Relaxed crystal structures

Na2LuScO4 (P2/m), relaxed in HSE06:
{"group": "P2/m", "cell": {"a": 5.618, "b": 3.245, "c": 5.777, "beta": 108.91}, "sites": [["Lu", "1a", 0, 0, 0], ["Sc", "1e", 0.5, 0.5, 0], ["Na", "1f", 0, 0.5, 0.5], ["Na", "1g", 0.5, 0, 0.5], ["O", "2m", 0.7258, 0, 0.2044], ["O", "2n", 0.2462, 0.5, 0.2077]]}

Na3LuTiO5 (C2/m), relaxed in HSE06:
{"group": "C2/m", "cell": {"a": 5.568, "b": 15.733, "c": 5.73, "beta": 108.85}, "sites": [["Na", "2a", 0, 0, 0], ["Lu", "4g", 0, 0.1966, 0], ["Ti", "4g", 0, 0.4049, 0], ["Na", "2d", 0, 0.5, 0.5], ["Na", "4h", 0, 0.3016, 0.5], ["Na", "4h", 0, 0.0948, 0.5], ["O", "4i", 0.6956, 0, 0.1986], ["O", "8j", 0.7269, 0.1901, 0.2089], ["O", "8j", 0.7787, 0.3948, 0.2026]]}

Na7Lu3Ti2O12 (P2), relaxed in HSE06:
{"group": "P2", "cell": {"a": 5.556, "b": 9.675, "c": 5.749, "beta": 108.77}, "sites": [["Na", "1a", 0, 0, 0], ["Ti", "1a", 0, 0.326, 0], ["Lu", "1a", 0, 0.6734, 0], ["Lu", "1c", 0.5, 0.5038, 0], ["Ti", "1c", 0.5, 0.8433, 0], ["Lu", "1c", 0.5, 0.1628, 0], ["Na", "1b", 0, 0.4961, 0.5], ["Na", "1b", 0, 0.1672, 0.5], ["Na", "1b", 0, 0.8369, 0.5], ["Na", "1d", 0.5, -0.016, 0.5], ["Na", "1d", 0.5, 0.3388, 0.5], ["Na", "1d", 0.5, 0.6707, 0.5], ["O", "2e", 0.7614, 0.3324, 0.2021], ["O", "2e", 0.2249, 0.196, 0.2047], ["O", "2e", 0.2222, 0.4896, 0.2027], ["O", "2e", 0.2778, 0.8241, 0.2002], ["O", "2e", 0.7287, 0.675, 0.2113], ["O", "2e", 0.7009, 0.9842, 0.2102]]}

Na7Lu3Ti2O12 (C2/m), relaxed in HSE06:
{"group": "C2/m", "cell": {"a": 5.553, "b": 9.618, "c": 11.532, "beta": 108.72}, "sites": [["Na", "2a", 0, 0, 0], ["Ti", "4g", 0, 0.3333, 0], ["Lu", "2c", 0, 0, 0.5], ["Lu", "4h", 0, 0.3328, 0.5], ["Na", "4i", 0.4881, 0, 0.2434], ["Na", "8j", 0.9994, 0.1629, 0.2433], ["O", "4i", 0.6796, 0, 0.097], ["O", "8j", 0.7572, 0.3074, 0.097], ["O", "4i", 0.7407, 0, 0.6114], ["O", "8j", 0.7395, 0.3335, 0.609]]}

Na3LuTiO5 (C2), relaxed in HSE06:
{"group": "C2", "cell": {"a": 5.509, "b": 15.983, "c": 5.732, "beta": 108.54}, "sites": [["Na", "2a", 0, 0, 0], ["Ti", "2a", 0, 0.1967, 0], ["Ti", "2a", 0, 0.402, 0], ["Lu", "2a", 0, 0.5964, 0], ["Lu", "2a", 0, 0.8037, 0], ["Na", "2b", 0, 0.0997, 0.5], ["Na", "2b", 0, 0.2976, 0.5], ["Na", "2b", 0, 0.4893, 0.5], ["Na", "2b", 0, 0.7048, 0.5], ["Na", "2b", 0, 0.9028, 0.5], ["O", "4c", 0.7026, 0.9879, 0.2107], ["O", "4c", 0.7609, 0.198, 0.202], ["O", "4c", 0.774, 0.3941, 0.2035], ["O", "4c", 0.7258, 0.6191, 0.2075], ["O", "4c", 0.7164, 0.7997, 0.1982]]}

Na3LuTiO5 (C2), relaxed in HSE06:
{"group": "C2", "cell": {"a": 10.718, "b": 4.631, "c": 9.717, "beta": 89.66}, "sites": [["Lu", "4c", 0.8524, 0.5, 0.0506], ["Na", "4c", 0.0473, 0.0079, 0.1558], ["Na", "4c", 0.2486, 0.5036, 0.266], ["Ti", "4c", 0.4524, 0.061, 0.357], ["Na", "4c", 0.6563, 0.5122, 0.4461], ["O", "4c", 0.8342, 0.0004, 0.0381], ["O", "4c", 0.0374, 0.5023, 0.1576], ["O", "4c", 0.2986, -0.0082, 0.2661], ["O", "4c", 0.4529, 0.4352, 0.3539], ["O", "4c", 0.6132, -0.0013, 0.4578]]}

Na3LuTiO5 (P1), relaxed in HSE06:
{"group": "P1", "cell": {"a": 5.512, "b": 8.444, "c": 6.551, "alpha": 68.38, "beta": 106.22, "gamma": 70.98}, "sites": [["Na", "1a", 0, 0, 0], ["Ti", "1a", 0.8071, 0.392, 0.0036], ["Ti", "1a", 0.5985, 0.804, 0.0034], ["Lu", "1a", 0.4082, 0.1904, 0.0074], ["Lu", "1a", 0.1964, 0.6067, 0.0009], ["Na", "1a", 0.0159, 0.0005, 0.5063], ["Na", "1a", 0.8092, 0.3974, 0.5016], ["Na", "1a", 0.5926, 0.7875, 0.5048], ["Na", "1a", 0.42, 0.1923, 0.5117], ["Na", "1a", 0.1966, 0.609, 0.4928], ["O", "1a", 0.7601, 0.8889, 0.2146], ["O", "1a", 0.2728, 0.0579, 0.7962], ["O", "1a", 0.6078, 0.3119, 0.2113], ["O", "1a", 0.0023, 0.4737, 0.8028], ["O", "1a", 0.4211, 0.7061, 0.2067], ["O", "1a", 0.7897, 0.87, 0.7942], ["O", "1a", 0.1483, 0.1533, 0.2085], ["O", "1a", 0.6119, 0.3201, 0.795], ["O", "1a", 0.9568, 0.5187, 0.1992], ["O", "1a", 0.444, 0.6772, 0.8039]]}
